Relaxed structures from a DFT study of the gas-phase ligand exchange AlCl3 + Si2H6 → AlHCl2 + SiH3SiH2Cl

They can include metastable forms and fragments. Learned potentials proposed many of the starting structures.

A free molecule (1 Cl, 5 H and 2 Si atoms, singlet), relaxed in ωB97X-D3(BJ):
8
pbc="F F F"
Si 0.662 -0.739 -0.671
H 2.113 -0.407 -0.678
H 0.476 -2.113 -0.137
H 0.136 -0.671 -2.058
Si -0.49 0.775 0.668
H -0.373 2.166 0.166
H -0.036 0.733 2.079
Cl -2.488 0.255 0.631
